Relaxed structures: Fm-3m RbCl(110) on P21/m ZrS3(001)

2 cells of RbCl(110) on 3 of ZrS3(001), with [001] along [1-10]; the film is strained by −3.9% and −3.9% in the plane and +3.3% along its normal. The learned potential PET-MAD placed the film on the substrate, for up to three pairs of terminations. DFT then relaxed up to 6 Å on each side of the interface, with the rest of the substrate held and the rest of the film rigid, and the same atoms of each slab alone.

The interface (16 Cl, 16 Rb, 54 S and 18 Zr atoms), relaxed in r2SCAN+rVV10:
104
Lattice="3.6367 5.1429 0 -7.2734 5.1429 0 0 0 57.6" pbc="T T F"
S -2.734 1.978 6.987
S 0.903 1.978 6.987
S -6.364 5.057 6.981
S -2.727 5.057 6.981
S 0.91 5.057 6.981
S -2.734 7.121 6.987
Zr -0.911 0.947 8.556
Zr -4.548 6.089 8.556
Zr -0.911 6.089 8.556
S -4.546 3.519 9.469
S -0.909 3.518 9.469
S -4.546 8.661 9.469
S -6.365 6.085 10.42
S -2.728 6.085 10.42
S 0.908 6.085 10.42
Zr -2.727 3.515 11.332
Zr 0.909 3.515 11.332
Zr -2.727 8.658 11.332
S -0.909 2.474 12.892
S -4.546 4.537 12.912
S -0.909 4.537 12.912
S 2.728 4.537 12.912
S -4.546 7.617 12.892
S -0.909 7.617 12.892
S -6.364 6.229 15.931
S -2.727 6.229 15.931
S 0.909 6.229 15.931
S -2.727 3.149 15.951
S 0.909 3.149 15.951
S -2.727 8.292 15.951
Zr -0.909 2.108 17.511
Zr -4.546 7.251 17.511
Zr -0.909 7.251 17.511
S -4.546 4.681 18.408
S -0.909 4.681 18.408
S 2.728 4.681 18.408
S -2.727 2.108 19.381
S 0.909 2.108 19.381
S -2.727 7.251 19.381
Zr -6.364 4.681 20.278
Zr -2.727 4.681 20.278
Zr 0.909 4.681 20.278
S -4.546 3.64 21.838
S -0.909 3.64 21.838
S -4.546 8.783 21.838
S -4.546 5.703 21.858
S -0.909 5.703 21.858
S 2.728 5.703 21.858
S -2.727 2.251 24.878
S 0.909 2.251 24.878
S -2.727 4.315 24.898
S 0.909 4.315 24.898
S -2.727 7.394 24.878
S -2.727 9.458 24.898
Zr -4.546 3.274 26.457
Zr -0.909 3.274 26.457
Zr -4.546 8.417 26.457
S -0.909 0.703 27.348
S -0.909 5.842 27.358
S -4.545 5.851 27.357
S -2.725 3.274 28.327
S 0.91 3.273 28.329
S -2.729 8.416 28.327
Zr -6.371 5.846 29.227
Zr -2.727 5.845 29.226
Zr 0.917 5.845 29.226
S -0.91 1.732 30.785
S -4.547 4.797 30.772
S -0.909 4.815 30.826
S 2.73 4.812 30.781
S -4.545 6.872 30.832
S -0.907 6.89 30.778
Rb 0.899 3.251 33.906
Cl -0.923 0.68 34.048
Cl -4.525 3.31 34.012
Rb -2.708 5.88 33.961
Cl -0.896 4.562 36.249
Rb -2.729 2.001 36.326
Rb -6.357 4.559 36.331
Cl -4.551 7.139 36.255
Cl -0.906 0.707 38.709
Cl -4.542 3.279 38.709
Rb 0.913 3.279 38.709
Rb -2.724 5.85 38.709
Rb -2.724 1.993 41.102
Rb -6.361 4.564 41.102
Cl -0.906 4.564 41.102
Cl -4.542 7.136 41.102
Cl -0.906 0.707 43.496
Cl -4.542 3.279 43.496
Rb 0.913 3.279 43.496
Rb -2.724 5.85 43.496
Rb -2.724 1.993 45.889
Rb -6.361 4.564 45.889
Cl -0.906 4.564 45.889
Cl -4.542 7.136 45.889
Cl -0.904 0.719 48.326
Cl -4.54 3.291 48.326
Rb 0.921 3.283 48.299
Rb -2.716 5.855 48.299
Rb -2.728 1.997 50.624
Rb -6.364 4.569 50.624
Cl -0.9 4.564 50.626
Cl -4.536 7.135 50.626

The strained slab of Fm-3m RbCl(110) alone (16 Cl and 16 Rb atoms), relaxed in r2SCAN+rVV10:
32
Lattice="3.6367 5.1429 0 -7.2734 5.1429 0 0 0 30.24" pbc="T T F"
Cl -0.915 0.679 6.787
Cl -4.522 3.299 6.789
Rb 0.89 3.258 6.81
Rb -2.716 5.879 6.81
Rb -2.72 1.994 9.114
Rb -6.356 4.561 9.117
Cl -0.908 4.57 9.107
Cl -4.547 7.14 9.11
Cl -0.906 0.706 11.536
Cl -4.543 3.277 11.536
Rb 0.912 3.277 11.536
Rb -2.724 5.848 11.536
Rb -2.724 1.991 13.929
Rb -6.361 4.563 13.929
Cl -0.906 4.563 13.929
Cl -4.543 7.134 13.929
Cl -0.906 0.706 16.322
Cl -4.543 3.277 16.322
Rb 0.912 3.277 16.322
Rb -2.724 5.848 16.322
Rb -2.724 1.991 18.716
Rb -6.361 4.563 18.716
Cl -0.906 4.563 18.716
Cl -4.543 7.134 18.716
Rb 0.92 3.282 21.126
Rb -2.716 5.853 21.126
Cl -0.904 0.718 21.153
Cl -4.541 3.289 21.153
Rb -2.728 1.996 23.451
Rb -6.365 4.567 23.451
Cl -0.9 4.562 23.453
Cl -4.537 7.134 23.453
